Relaxed structures from a DFT study of an adlayer of cod on Al/Ir-terminated IrAl(110)

They can include metastable forms and reference structures, such as a clean host or a free molecule. Learned potentials proposed many of the starting structures, and made any amorphous part.

A slab (Al32C8H12Ir32), relaxed in rev-vdW-DF2 with the first 32 atoms held:
84
Lattice="10.4141 0 0 -3.4714 9.8185 0 0 0 25" pbc="T T F"
Ir 0.868 1.227 6
Al 3.471 1.227 6
Ir 6.075 1.227 6
Al 8.678 1.227 6
Al 0 3.682 6
Ir 2.603 3.682 6
Al 5.207 3.682 6
Ir 7.81 3.682 6
Ir -0.868 6.136 6
Al 1.736 6.136 6
Ir 4.339 6.136 6
Al 6.943 6.136 6
Al -1.736 8.591 6
Ir 0.868 8.591 6
Al 3.471 8.591 6
Ir 6.075 8.591 6
Al 0 0 8.126
Ir 2.603 0 8.126
Al 5.207 0 8.126
Ir 7.81 0 8.126
Ir -0.868 2.455 8.126
Al 1.736 2.455 8.126
Ir 4.339 2.455 8.126
Al 6.943 2.455 8.126
Al -1.736 4.909 8.126
Ir 0.868 4.909 8.126
Al 3.471 4.909 8.126
Ir 6.075 4.909 8.126
Ir -2.603 7.364 8.126
Al 0 7.364 8.126
Ir 2.603 7.364 8.126
Al 5.207 7.364 8.126
Ir 0.911 1.197 10.227
Ir 6.072 1.23 10.19
Al 0 3.682 10.249
Ir 2.61 3.68 10.187
Al 5.207 3.682 10.244
Ir 7.804 3.684 10.187
Ir 4.342 6.133 10.19
Ir -0.911 6.166 10.227
Ir 0.829 8.623 10.226
Ir 6.114 8.56 10.226
Al 3.476 1.229 10.323
Al 8.676 1.226 10.271
Al 1.738 6.137 10.271
Al 6.939 6.134 10.324
Al 3.471 8.591 10.256
Al -1.736 8.591 10.351
Ir -0.847 2.463 12.259
Ir 4.383 2.512 12.278
Ir 0.848 4.9 12.258
Ir 6.032 4.852 12.278
Ir 2.606 7.385 12.268
Ir 4.337 9.797 12.268
Al 10.376 0.012 12.395
Al 1.761 2.501 12.424
Al 8.653 4.862 12.423
Al 0.038 7.352 12.394
Ir 2.621 0.003 12.517
Al 5.246 0.033 12.455
Al 5.169 7.331 12.455
Ir 7.793 7.361 12.517
Al 6.974 2.433 12.555
Al 3.44 4.931 12.555
C 2.024 0.623 14.561
H -0.097 0.878 14.643
H 0.096 6.472 14.643
C -2.022 6.737 14.559
H 2.242 1.699 14.662
H 8.174 5.66 14.659
C 7.208 7.54 14.659
C -0.263 9.638 14.657
H 4.112 0.435 14.775
H 6.304 6.927 14.777
C 0.688 0.345 15.222
C -0.685 7.012 15.221
C -0.159 8.415 15.565
C 7.113 8.76 15.573
H 0.915 8.27 15.77
H 6.042 8.902 15.794
H 0.703 0.908 16.177
H -0.703 6.453 16.178
H -2.845 8.445 16.529
H -0.6 8.73 16.528

A slab (Al32C8H12Ir32), relaxed in rev-vdW-DF2 with the first 32 atoms held:
84
Lattice="10.4141 0 0 -3.4714 9.8185 0 0 0 25" pbc="T T F"
Ir 0.868 1.227 6
Al 3.471 1.227 6
Ir 6.075 1.227 6
Al 8.678 1.227 6
Al 0 3.682 6
Ir 2.603 3.682 6
Al 5.207 3.682 6
Ir 7.81 3.682 6
Ir -0.868 6.136 6
Al 1.736 6.136 6
Ir 4.339 6.136 6
Al 6.943 6.136 6
Al -1.736 8.591 6
Ir 0.868 8.591 6
Al 3.471 8.591 6
Ir 6.075 8.591 6
Al 0 0 8.126
Ir 2.603 0 8.126
Al 5.207 0 8.126
Ir 7.81 0 8.126
Ir -0.868 2.455 8.126
Al 1.736 2.455 8.126
Ir 4.339 2.455 8.126
Al 6.943 2.455 8.126
Al -1.736 4.909 8.126
Ir 0.868 4.909 8.126
Al 3.471 4.909 8.126
Ir 6.075 4.909 8.126
Ir -2.603 7.364 8.126
Al 0 7.364 8.126
Ir 2.603 7.364 8.126
Al 5.207 7.364 8.126
Ir 0.872 1.225 10.19
Al 3.472 1.228 10.244
Ir 6.071 1.229 10.191
Ir 2.608 3.676 10.187
Ir 7.767 3.708 10.226
Al 1.736 6.137 10.249
Ir 4.382 6.107 10.227
Ir -0.91 6.167 10.227
Ir 0.864 8.597 10.186
Ir 6.118 8.565 10.227
Al 8.678 1.228 10.256
Al 0 3.679 10.271
Al 5.206 3.678 10.324
Al -1.735 8.596 10.324
Al 3.472 8.595 10.271
Al 6.943 6.137 10.351
Ir 7.83 0.01 12.268
Ir 2.644 0.06 12.278
Ir 4.3 2.396 12.279
Ir 9.527 2.445 12.268
Ir 0.87 4.931 12.257
Ir 2.602 7.342 12.257
Al -1.712 4.877 12.394
Al 3.435 4.87 12.424
Al 0.037 7.404 12.423
Al 5.184 7.396 12.395
Al 0.019 0.047 12.456
Al 6.924 2.409 12.456
Ir 6.077 4.895 12.518
Ir -2.604 7.381 12.518
Al 1.705 2.477 12.555
Al 1.767 9.797 12.555
H -0.876 5.083 14.638
C 5.289 5.275 14.559
C -1.806 7.006 14.556
H 4.372 7.207 14.635
C 6.427 4.407 14.66
H 4.337 4.727 14.659
H -0.854 7.554 14.652
C 7.469 7.871 14.663
H 6.13 3.356 14.78
H -2.652 8.923 14.779
C -1.637 5.65 15.217
C 5.123 6.631 15.219
C 7.62 4.701 15.565
C 6.287 7.566 15.577
H 8.104 3.73 15.768
H 5.811 8.534 15.807
H -1.111 5.848 16.172
H 4.586 6.438 16.169
H 7.183 5.016 16.53
H 6.733 7.227 16.53

A slab (Al32C16H24Ir32), relaxed in rev-vdW-DF2 with the first 32 atoms held:
104
Lattice="10.4141 0 0 -3.4714 9.8185 0 0 0 25" pbc="T T F"
Ir 0.868 1.227 6
Al 3.471 1.227 6
Ir 6.075 1.227 6
Al 8.678 1.227 6
Al 0 3.682 6
Ir 2.603 3.682 6
Al 5.207 3.682 6
Ir 7.81 3.682 6
Ir -0.868 6.136 6
Al 1.736 6.136 6
Ir 4.339 6.136 6
Al 6.943 6.136 6
Al -1.736 8.591 6
Ir 0.868 8.591 6
Al 3.471 8.591 6
Ir 6.075 8.591 6
Al 0 0 8.126
Ir 2.603 0 8.126
Al 5.207 0 8.126
Ir 7.81 0 8.126
Ir -0.868 2.455 8.126
Al 1.736 2.455 8.126
Ir 4.339 2.455 8.126
Al 6.943 2.455 8.126
Al -1.736 4.909 8.126
Ir 0.868 4.909 8.126
Al 3.471 4.909 8.126
Ir 6.075 4.909 8.126
Ir -2.603 7.364 8.126
Al 0 7.364 8.126
Ir 2.603 7.364 8.126
Al 5.207 7.364 8.126
Ir 0.912 1.202 10.223
Ir 6.07 1.232 10.183
Al -0.007 3.688 10.244
Ir 2.606 3.68 10.184
Ir 7.762 3.716 10.229
Ir 4.391 6.104 10.228
Ir -0.92 6.171 10.235
Ir 0.825 8.619 10.222
Al 3.478 8.586 10.24
Ir 6.123 8.558 10.233
Al 3.464 1.218 10.272
Al 8.683 1.227 10.262
Al 5.21 3.686 10.264
Al 1.731 6.137 10.263
Al -1.733 8.598 10.346
Al 6.946 6.138 10.388
Ir 4.32 2.455 12.23
Ir 2.617 7.382 12.246
Ir -0.849 2.478 12.25
Ir 0.838 4.895 12.266
Ir 4.338 9.788 12.258
Al 5.258 0.001 12.408
Al 10.389 0.053 12.391
Al 6.989 2.389 12.401
Al -1.723 4.898 12.438
Al 3.392 4.921 12.4
Al 0.048 7.334 12.399
Al 5.177 7.356 12.424
Ir 2.645 0.054 12.504
Al 1.713 2.494 12.453
Ir 6.01 4.812 12.537
Ir -2.559 7.425 12.566
H 5.482 2.905 14.547
C 6.179 3.76 14.518
C 0.061 9.579 14.514
H 9.765 0.173 14.637
H 4.507 0.28 14.576
C 2.428 0.674 14.624
C 7.136 8.012 14.588
H 2.769 1.718 14.695
C 5.483 5.016 14.657
C -2.179 7.098 14.713
H 6.149 7.541 14.692
H 0.958 7.655 14.676
H 3.46 4.239 14.863
H 7.908 6.068 14.868
H 7.776 2.437 15.149
H 8.272 4.116 15.099
H 6.097 5.807 15.101
H 3.592 5.995 15.097
C 0.211 8.256 15.238
C 7.014 9.385 15.228
C 4.103 5.035 15.288
C 7.419 3.463 15.353
C 1.272 0.445 15.585
C -0.971 7.349 15.609
H 0.848 1.436 15.821
H -0.522 6.361 15.812
H 0.738 8.485 16.187
H 6.458 9.215 16.173
H 1.719 0.082 16.53
H -1.388 7.685 16.577
C 4.208 4.81 16.822
C 7.078 3.622 16.858
H 6.967 4.698 17.075
C 5.82 2.886 17.23
C 4.581 3.4 17.198
H 4.939 5.532 17.227
H 3.234 5.063 17.272
H 3.744 2.73 17.425
H 5.934 1.825 17.478
H 7.93 3.258 17.455

A slab (Al32C16H24Ir32), relaxed in rev-vdW-DF2 with the first 32 atoms held:
104
Lattice="10.4141 0 0 -3.4714 9.8185 0 0 0 25" pbc="T T F"
Ir 0.868 1.227 6
Al 3.471 1.227 6
Ir 6.075 1.227 6
Al 8.678 1.227 6
Al 0 3.682 6
Ir 2.603 3.682 6
Al 5.207 3.682 6
Ir 7.81 3.682 6
Ir -0.868 6.136 6
Al 1.736 6.136 6
Ir 4.339 6.136 6
Al 6.943 6.136 6
Al -1.736 8.591 6
Ir 0.868 8.591 6
Al 3.471 8.591 6
Ir 6.075 8.591 6
Al 0 0 8.126
Ir 2.603 0 8.126
Al 5.207 0 8.126
Ir 7.81 0 8.126
Ir -0.868 2.455 8.126
Al 1.736 2.455 8.126
Ir 4.339 2.455 8.126
Al 6.943 2.455 8.126
Al -1.736 4.909 8.126
Ir 0.868 4.909 8.126
Al 3.471 4.909 8.126
Ir 6.075 4.909 8.126
Ir -2.603 7.364 8.126
Al 0 7.364 8.126
Ir 2.603 7.364 8.126
Al 5.207 7.364 8.126
Ir 0.912 1.202 10.223
Ir 6.069 1.232 10.183
Al -0.007 3.688 10.243
Ir 2.606 3.68 10.184
Ir 7.762 3.715 10.229
Ir 4.391 6.104 10.228
Ir -0.92 6.17 10.235
Ir 0.825 8.618 10.222
Al 3.477 8.586 10.24
Ir 6.123 8.558 10.234
Al 3.464 1.217 10.272
Al 8.683 1.227 10.262
Al 5.209 3.686 10.264
Al 1.731 6.137 10.263
Al -1.733 8.597 10.346
Al 6.945 6.138 10.388
Ir -0.848 2.478 12.25
Ir 4.319 2.454 12.23
Ir 2.617 7.382 12.246
Ir 0.837 4.894 12.266
Ir 4.338 9.786 12.258
Al 5.258 0 12.408
Al 10.389 0.052 12.391
Al 6.991 2.388 12.398
Al -1.724 4.896 12.439
Al 3.391 4.921 12.399
Al 0.047 7.333 12.399
Al 5.177 7.355 12.425
Ir 2.643 0.052 12.504
Al 1.713 2.494 12.454
Ir 6.008 4.809 12.537
Ir -2.559 7.421 12.566
H 5.444 2.896 14.529
C 6.155 3.74 14.51
C 0.058 9.578 14.515
H 9.76 0.155 14.639
H 4.503 0.283 14.578
C 2.422 0.669 14.625
C 7.137 7.998 14.589
H 2.757 1.714 14.698
C 5.481 5.005 14.659
C -2.174 7.088 14.712
H 6.153 7.522 14.694
H 0.963 7.658 14.676
H 3.441 4.266 14.845
H 7.918 6.055 14.866
H 7.738 2.39 15.124
H 8.245 4.067 15.111
H 6.108 5.781 15.111
H 3.608 6.013 15.111
C 0.213 8.255 15.238
C 7.011 9.37 15.23
C 7.388 3.414 15.346
C 4.099 5.04 15.287
C 1.266 0.434 15.586
C -0.965 7.342 15.607
H 0.838 1.424 15.823
H -0.512 6.356 15.807
H 0.738 8.485 16.188
H 6.457 9.198 16.176
H 1.715 0.073 16.53
H -1.384 7.675 16.575
C 4.191 4.783 16.816
C 7.036 3.543 16.852
H 6.941 4.615 17.093
C 5.764 2.821 17.197
C 4.535 3.358 17.166
H 4.935 5.482 17.24
H 3.221 5.046 17.266
H 5.856 1.753 17.424
H 3.683 2.7 17.373
H 7.878 3.151 17.447

A slab (Al32C16H24Ir32), relaxed in rev-vdW-DF2 with the first 32 atoms held:
104
Lattice="10.4141 0 0 -3.4714 9.8185 0 0 0 25" pbc="T T F"
Ir 0.868 1.227 6
Al 3.471 1.227 6
Ir 6.075 1.227 6
Al 8.678 1.227 6
Al 0 3.682 6
Ir 2.603 3.682 6
Al 5.207 3.682 6
Ir 7.81 3.682 6
Ir -0.868 6.136 6
Al 1.736 6.136 6
Ir 4.339 6.136 6
Al 6.943 6.136 6
Al -1.736 8.591 6
Ir 0.868 8.591 6
Al 3.471 8.591 6
Ir 6.075 8.591 6
Al 0 0 8.126
Ir 2.603 0 8.126
Al 5.207 0 8.126
Ir 7.81 0 8.126
Ir -0.868 2.455 8.126
Al 1.736 2.455 8.126
Ir 4.339 2.455 8.126
Al 6.943 2.455 8.126
Al -1.736 4.909 8.126
Ir 0.868 4.909 8.126
Al 3.471 4.909 8.126
Ir 6.075 4.909 8.126
Ir -2.603 7.364 8.126
Al 0 7.364 8.126
Ir 2.603 7.364 8.126
Al 5.207 7.364 8.126
Ir 0.912 1.202 10.222
Ir 6.07 1.231 10.182
Al -0.006 3.688 10.244
Ir 2.606 3.68 10.184
Ir 7.763 3.715 10.229
Ir 4.391 6.103 10.229
Ir -0.919 6.17 10.235
Ir 0.826 8.618 10.223
Al 3.478 8.585 10.241
Ir 6.123 8.557 10.233
Al 3.464 1.217 10.271
Al 8.682 1.226 10.261
Al 5.21 3.685 10.265
Al 1.732 6.137 10.263
Al -1.733 8.597 10.346
Al 6.946 6.138 10.388
Ir -0.849 2.477 12.249
Ir 4.319 2.453 12.229
Ir 2.617 7.381 12.247
Ir 0.839 4.895 12.267
Ir 4.338 9.787 12.257
Al 5.258 0 12.409
Al 10.389 0.052 12.39
Al 6.988 2.387 12.4
Al -1.721 4.898 12.436
Al 3.395 4.92 12.402
Al 0.048 7.333 12.4
Al 5.177 7.354 12.425
Ir 2.644 0.053 12.504
Al 1.713 2.493 12.452
Ir 6.013 4.809 12.536
Ir -2.56 7.423 12.566
H 5.535 2.885 14.544
C 6.214 3.754 14.513
C 0.057 9.578 14.516
H 9.764 0.175 14.631
H 4.504 0.279 14.578
C 2.424 0.673 14.625
C 7.132 8.011 14.587
H 2.763 1.717 14.696
C 5.489 4.993 14.659
C -2.183 7.098 14.713
H 6.146 7.539 14.692
H 0.957 7.657 14.682
H 3.488 4.164 14.859
H 7.901 6.068 14.869
H 7.839 2.461 15.133
H 8.302 4.149 15.093
H 6.083 5.799 15.104
H 3.575 5.92 15.112
C 0.207 8.255 15.242
C 7.009 9.385 15.226
C 7.463 3.478 15.344
C 4.11 4.971 15.293
C 1.268 0.441 15.586
C -0.974 7.345 15.608
H 0.846 1.432 15.827
H -0.524 6.356 15.806
H 0.729 8.487 16.193
H 6.449 9.217 16.168
H 1.715 0.073 16.529
H -1.391 7.675 16.578
C 4.221 4.733 16.824
C 7.121 3.619 16.851
H 6.982 4.691 17.075
C 5.883 2.849 17.218
C 4.631 3.33 17.187
H 4.934 5.47 17.237
H 3.241 4.956 17.276
H 3.812 2.636 17.409
H 7.983 3.273 17.444
H 6.024 1.789 17.457

A slab (Al32C16H24Ir32), relaxed in rev-vdW-DF2 with the first 32 atoms held:
104
Lattice="10.4141 0 0 -3.4714 9.8185 0 0 0 25" pbc="T T F"
Ir 0.868 1.227 6
Al 3.471 1.227 6
Ir 6.075 1.227 6
Al 8.678 1.227 6
Al 0 3.682 6
Ir 2.603 3.682 6
Al 5.207 3.682 6
Ir 7.81 3.682 6
Ir -0.868 6.136 6
Al 1.736 6.136 6
Ir 4.339 6.136 6
Al 6.943 6.136 6
Al -1.736 8.591 6
Ir 0.868 8.591 6
Al 3.471 8.591 6
Ir 6.075 8.591 6
Al 0 0 8.126
Ir 2.603 0 8.126
Al 5.207 0 8.126
Ir 7.81 0 8.126
Ir -0.868 2.455 8.126
Al 1.736 2.455 8.126
Ir 4.339 2.455 8.126
Al 6.943 2.455 8.126
Al -1.736 4.909 8.126
Ir 0.868 4.909 8.126
Al 3.471 4.909 8.126
Ir 6.075 4.909 8.126
Ir -2.603 7.364 8.126
Al 0 7.364 8.126
Ir 2.603 7.364 8.126
Al 5.207 7.364 8.126
Ir 0.908 1.196 10.231
Ir 6.072 1.234 10.189
Ir 2.563 3.712 10.23
Ir 7.814 3.675 10.188
Ir -0.826 6.105 10.231
Ir 4.336 6.143 10.189
Ir 0.827 8.621 10.23
Ir 6.078 8.584 10.189
Al 3.473 1.235 10.314
Al 8.677 1.219 10.253
Al -0.001 3.673 10.313
Al 5.208 3.689 10.252
Al 1.738 6.145 10.315
Al 6.941 6.128 10.253
Al -1.737 8.582 10.313
Al 3.473 8.598 10.252
Ir 9.521 2.393 12.274
Ir 4.366 2.517 12.275
Ir 6.074 4.908 12.272
Ir 7.786 7.302 12.274
Ir 2.631 7.426 12.276
Ir 4.338 9.817 12.273
Al 5.24 0.05 12.433
Al 1.738 2.453 12.394
Al 8.643 4.857 12.432
Al 3.506 4.962 12.432
Al 0.003 7.361 12.394
Al 6.908 9.768 12.431
Ir 0.868 4.906 12.51
Ir -0.868 9.816 12.51
Al 6.943 2.453 12.551
Al 5.207 7.362 12.551
C 2.043 0.415 14.613
C 1.419 4.398 14.598
C 0.346 5.355 14.616
C -0.293 9.351 14.601
H 1.072 3.381 14.831
H -0.567 8.314 14.84
H 4.855 0.895 14.912
H 2.3 1.454 14.874
H 3.19 5.637 14.914
H 0.676 6.375 14.873
H -0.089 0.582 15.046
H -1.254 3.964 15.049
H -2.928 8.734 15.045
H -1.765 5.671 15.061
H 3.435 3.909 15.244
C 2.707 4.734 15.332
C -0.94 4.986 15.33
H 1.749 9.009 15.258
C -2.689 9.778 15.323
C 0.966 9.782 15.337
C 4.092 0.239 16.829
C 2.389 5.025 16.827
C 0.981 0.061 16.86
H 3.534 1.189 16.876
C -0.725 5.06 16.868
H 1.898 6.011 16.882
H 1.315 1.087 17.09
H -0.317 6.057 17.103
H 6.939 9.757 17.339
H 5.031 0.388 17.387
C 0.163 3.98 17.429
C 1.506 3.975 17.439
H -1.714 5.004 17.351
H 3.337 5.106 17.381
C -1.531 8.868 17.432
C -0.191 8.953 17.443
H -0.352 3.11 17.852
H 2.015 3.108 17.875
H -1.987 7.968 17.859
H 0.374 8.123 17.882

A slab (Al32C24H36Ir32), relaxed in rev-vdW-DF2 with the first 32 atoms held:
124
Lattice="10.4141 0 0 -3.4714 9.8185 0 0 0 25" pbc="T T F"
Ir 0.868 1.227 6
Al 3.471 1.227 6
Ir 6.075 1.227 6
Al 8.678 1.227 6
Al 0 3.682 6
Ir 2.603 3.682 6
Al 5.207 3.682 6
Ir 7.81 3.682 6
Ir -0.868 6.136 6
Al 1.736 6.136 6
Ir 4.339 6.136 6
Al 6.943 6.136 6
Al -1.736 8.591 6
Ir 0.868 8.591 6
Al 3.471 8.591 6
Ir 6.075 8.591 6
Al 0 0 8.126
Ir 2.603 0 8.126
Al 5.207 0 8.126
Ir 7.81 0 8.126
Ir -0.868 2.455 8.126
Al 1.736 2.455 8.126
Ir 4.339 2.455 8.126
Al 6.943 2.455 8.126
Al -1.736 4.909 8.126
Ir 0.868 4.909 8.126
Al 3.471 4.909 8.126
Ir 6.075 4.909 8.126
Ir -2.603 7.364 8.126
Al 0 7.364 8.126
Ir 2.603 7.364 8.126
Al 5.207 7.364 8.126
Ir 0.907 1.196 10.23
Ir 6.121 1.202 10.229
Al 0.003 3.686 10.238
Ir 2.614 3.675 10.186
Ir 7.773 3.712 10.226
Ir -0.876 6.144 10.187
Al 1.733 6.135 10.239
Ir 4.378 6.107 10.229
Ir 0.83 8.623 10.231
Ir 6.029 8.616 10.23
Al 3.474 1.224 10.296
Al 8.685 1.228 10.292
Al 5.21 3.678 10.292
Al 6.94 6.139 10.291
Al -1.739 8.592 10.299
Al 3.467 8.589 10.297
Ir -0.839 2.492 12.249
Ir 4.353 2.439 12.285
Ir 0.869 4.909 12.264
Ir 2.57 7.328 12.253
Ir 7.793 7.367 12.285
Al 0 0.008 12.398
Al 6.953 2.448 12.391
Al 1.75 2.498 12.42
Al -1.7 4.928 12.431
Al 3.436 4.894 12.424
Al -0.013 7.32 12.434
Al 5.201 7.359 12.408
Al 1.735 9.81 12.4
Ir 6.075 4.901 12.501
Ir -0.87 9.812 12.516
Ir 4.351 9.809 12.602
C 1.92 0.373 14.583
C 6.718 4.57 14.588
C 5.413 5.172 14.583
C -0.322 9.444 14.638
C 7.656 0.696 14.685
C 4.45 9.105 14.705
H 4.222 3.406 14.797
H 6.705 3.5 14.846
H 2.484 8.202 14.832
H -2.44 9.576 14.808
H 4.014 0.247 14.913
H 6.614 0.973 14.912
H 1.04 2.347 14.931
H 5.433 6.23 14.87
H -0.996 7.396 14.876
H 8.641 2.622 15.045
H 5.483 8.855 14.982
H 2.798 2.253 15.132
H -1.588 4.966 15.065
H 7.75 6.382 15.066
H 9.664 1.203 15.233
H 3.323 4.893 15.165
C 1.861 1.705 15.302
C 4.308 4.399 15.275
C 7.809 5.312 15.334
C 8.647 1.583 15.409
H 3.78 7.163 15.412
H 0.666 7.661 15.407
C -0.335 8.117 15.381
C 3.435 8.206 15.388
C 1.655 1.477 16.823
H 5.415 3.405 16.846
C 4.653 4.2 16.778
C -0.874 8.32 16.827
H -1.963 8.489 16.761
C 3.183 8.714 16.834
H 2.594 9.645 16.77
H 0.794 0.799 16.947
C 8.33 1.562 16.931
C 7.611 5.126 16.863
H 7.26 1.816 17.057
H 7.506 4.05 17.065
H 1.366 2.438 17.281
H 3.757 3.831 17.302
H 8.902 2.372 17.412
H -1.883 5.451 17.375
C 5.158 5.456 17.426
C 6.434 5.871 17.434
H -0.73 7.381 17.387
H 2.551 7.975 17.356
C 2.853 0.919 17.545
C 8.63 0.271 17.646
C 4.439 8.958 17.622
C -0.223 9.456 17.564
H 4.395 6.109 17.861
H 6.655 6.85 17.873
H 3.459 1.64 18.104
H 0.676 9.211 18.137
H 4.811 8.122 18.218
H 9.533 0.271 18.267

A slab (Al32C24H36Ir32), relaxed in rev-vdW-DF2 with the first 32 atoms held:
124
Lattice="10.4141 0 0 -3.4714 9.8185 0 0 0 25" pbc="T T F"
Ir 0.868 1.227 6
Al 3.471 1.227 6
Ir 6.075 1.227 6
Al 8.678 1.227 6
Al 0 3.682 6
Ir 2.603 3.682 6
Al 5.207 3.682 6
Ir 7.81 3.682 6
Ir -0.868 6.136 6
Al 1.736 6.136 6
Ir 4.339 6.136 6
Al 6.943 6.136 6
Al -1.736 8.591 6
Ir 0.868 8.591 6
Al 3.471 8.591 6
Ir 6.075 8.591 6
Al 0 0 8.126
Ir 2.603 0 8.126
Al 5.207 0 8.126
Ir 7.81 0 8.126
Ir -0.868 2.455 8.126
Al 1.736 2.455 8.126
Ir 4.339 2.455 8.126
Al 6.943 2.455 8.126
Al -1.736 4.909 8.126
Ir 0.868 4.909 8.126
Al 3.471 4.909 8.126
Ir 6.075 4.909 8.126
Ir -2.603 7.364 8.126
Al 0 7.364 8.126
Ir 2.603 7.364 8.126
Al 5.207 7.364 8.126
Ir 0.906 1.196 10.229
Ir 6.122 1.202 10.23
Al 0.001 3.686 10.24
Ir 2.614 3.676 10.185
Ir 7.772 3.712 10.228
Ir -0.877 6.146 10.188
Al 1.731 6.135 10.236
Ir 4.378 6.105 10.229
Ir 0.828 8.624 10.232
Ir 6.03 8.615 10.228
Al 3.476 1.228 10.296
Al 8.684 1.228 10.293
Al 5.213 3.68 10.292
Al 6.941 6.14 10.295
Al -1.736 8.595 10.299
Al 3.466 8.589 10.292
Ir 2.568 7.323 12.246
Ir -0.842 2.487 12.252
Ir 4.361 2.452 12.284
Ir 0.871 4.914 12.263
Ir 7.801 7.379 12.288
Al 0.001 0.008 12.399
Al 1.75 2.505 12.409
Al 6.953 2.451 12.408
Al -1.696 4.922 12.427
Al 3.44 4.89 12.433
Al -0.014 7.327 12.444
Al 5.202 7.362 12.393
Al 1.736 9.813 12.396
Ir 2.611 0.013 12.518
Ir 6.083 4.91 12.511
Ir 4.34 9.81 12.599
C 1.951 0.463 14.581
C 6.767 4.628 14.6
C 5.455 5.215 14.6
C -0.278 9.556 14.643
C 7.691 0.63 14.711
C 4.455 9.034 14.668
H 7.957 6.402 14.789
H -2.393 9.659 14.843
H 4.053 0.381 14.879
H 1.014 2.417 14.876
H 6.772 3.568 14.885
H 5.464 6.283 14.859
H 2.445 8.287 14.853
H 5.487 8.751 14.922
H 6.658 0.916 14.966
H 2.782 2.401 14.993
H 3.344 4.787 15.029
H -0.982 7.546 15.021
H 4.448 3.394 15.093
H 9.721 1.138 15.178
C 1.877 1.827 15.238
H 8.65 2.537 15.195
H -1.574 4.926 15.235
H 3.661 7.079 15.215
C 4.361 4.468 15.334
C 7.855 5.426 15.297
C 3.425 8.144 15.333
H 0.717 7.781 15.428
C -0.269 8.268 15.446
C 8.709 1.468 15.453
C 1.749 1.679 16.777
C 7.459 5.687 16.778
H 6.681 6.47 16.781
C 3.314 8.518 16.837
C 4.5 4.694 16.864
C -0.704 8.558 16.913
H -1.798 8.705 16.915
H 2.774 9.476 16.902
H 0.916 0.985 16.98
C 8.493 1.297 16.985
H 4.538 5.782 17.044
H 7.434 1.524 17.2
H 1.453 2.657 17.192
H -2.085 6.1 17.311
H 2.692 7.762 17.349
H 3.579 4.332 17.35
C 2.997 1.2 17.468
H 9.087 2.07 17.499
C 5.693 4.021 17.494
C 6.961 4.459 17.48
H -0.502 7.661 17.522
C 4.646 8.65 17.517
C -0.036 9.752 17.537
C 5.389 9.768 17.554
H 3.602 1.971 17.952
H 5.495 3.07 18.001
H 7.718 3.845 17.976
H 5.057 7.751 17.99
H 0.898 9.565 18.075
H 6.358 9.706 18.061

A slab (Al32C24H36Ir32), relaxed in rev-vdW-DF2 with the first 32 atoms held:
124
Lattice="10.4141 0 0 -3.4714 9.8185 0 0 0 25" pbc="T T F"
Ir 0.868 1.227 6
Al 3.471 1.227 6
Ir 6.075 1.227 6
Al 8.678 1.227 6
Al 0 3.682 6
Ir 2.603 3.682 6
Al 5.207 3.682 6
Ir 7.81 3.682 6
Ir -0.868 6.136 6
Al 1.736 6.136 6
Ir 4.339 6.136 6
Al 6.943 6.136 6
Al -1.736 8.591 6
Ir 0.868 8.591 6
Al 3.471 8.591 6
Ir 6.075 8.591 6
Al 0 0 8.126
Ir 2.603 0 8.126
Al 5.207 0 8.126
Ir 7.81 0 8.126
Ir -0.868 2.455 8.126
Al 1.736 2.455 8.126
Ir 4.339 2.455 8.126
Al 6.943 2.455 8.126
Al -1.736 4.909 8.126
Ir 0.868 4.909 8.126
Al 3.471 4.909 8.126
Ir 6.075 4.909 8.126
Ir -2.603 7.364 8.126
Al 0 7.364 8.126
Ir 2.603 7.364 8.126
Al 5.207 7.364 8.126
Ir 0.907 1.201 10.226
Ir 6.111 1.195 10.23
Al 0.002 3.683 10.243
Ir 2.614 3.679 10.187
Ir 7.774 3.714 10.222
Ir -0.874 6.144 10.185
Al 1.735 6.134 10.238
Ir 4.379 6.105 10.228
Ir 0.825 8.62 10.23
Ir 6.031 8.624 10.232
Al 3.471 1.226 10.294
Al 8.679 1.234 10.296
Al 5.211 3.679 10.296
Al 6.94 6.142 10.282
Al -1.741 8.594 10.295
Al 3.464 8.582 10.304
Ir 4.347 2.444 12.287
Ir -0.844 2.491 12.262
Ir 0.87 4.914 12.262
Ir 2.564 7.307 12.262
Ir 7.791 7.363 12.276
Al 10.396 0.017 12.389
Al 1.748 2.505 12.415
Al 6.966 2.452 12.373
Al -1.697 4.928 12.422
Al -0.011 7.325 12.438
Al 5.182 7.344 12.389
Al 1.715 9.796 12.397
Al 3.441 4.899 12.456
Ir 6.078 4.907 12.507
Ir -0.887 9.811 12.514
Ir 4.311 9.808 12.543
C 1.766 0.312 14.549
C 6.889 4.432 14.517
C 5.582 5.011 14.646
C 3.486 9.765 14.6
H 6.922 3.35 14.657
H 2.945 8.812 14.717
H -2.545 9.442 14.725
C -0.421 9.49 14.653
C 4.914 9.615 14.655
H 4.235 3.318 14.816
H -0.807 7.347 14.832
H 4.884 7.514 14.814
H 0.662 2.166 14.86
H -1.389 4.793 14.878
H 3.834 0.369 14.962
H 8.921 0.702 14.97
H 5.378 1.398 15.048
H 5.642 6.034 15.003
H 2.409 2.287 15.172
H 7.954 6.182 15.188
H 6.476 8.187 15.208
C 1.533 1.623 15.275
C 8.032 5.085 15.274
C 5.391 8.352 15.321
C 6.347 1.041 15.437
H 7.036 1.897 15.429
C 4.483 4.249 15.362
H 3.555 4.85 15.396
C -0.314 8.162 15.388
H 0.744 7.867 15.497
H -2.093 8.318 16.614
H 5.684 3.059 16.683
H 0.426 0.603 16.81
C 1.247 1.338 16.772
H 7.89 3.546 16.796
C 4.949 3.865 16.792
C 7.98 4.647 16.765
H 3.918 7.892 16.829
C -1.003 8.255 16.778
C 4.956 8.27 16.816
C 6.212 0.549 16.904
H 2.365 9.329 16.887
H 0.853 2.261 17.23
H -1.461 4.885 17.225
H 4.09 3.449 17.343
H -0.817 7.316 17.325
H 5.572 7.503 17.299
H 5.443 1.142 17.417
C 2.424 0.849 17.575
C 5.581 4.974 17.58
C 6.884 5.3 17.566
C -0.538 9.426 17.597
C 5.02 9.543 17.607
C 7.509 0.634 17.659
H 2.912 1.6 18.206
H 4.908 5.578 18.197
H 7.198 6.156 18.175
H 0.33 9.246 18.238
H 5.926 9.723 18.195
H 7.657 1.53 18.271
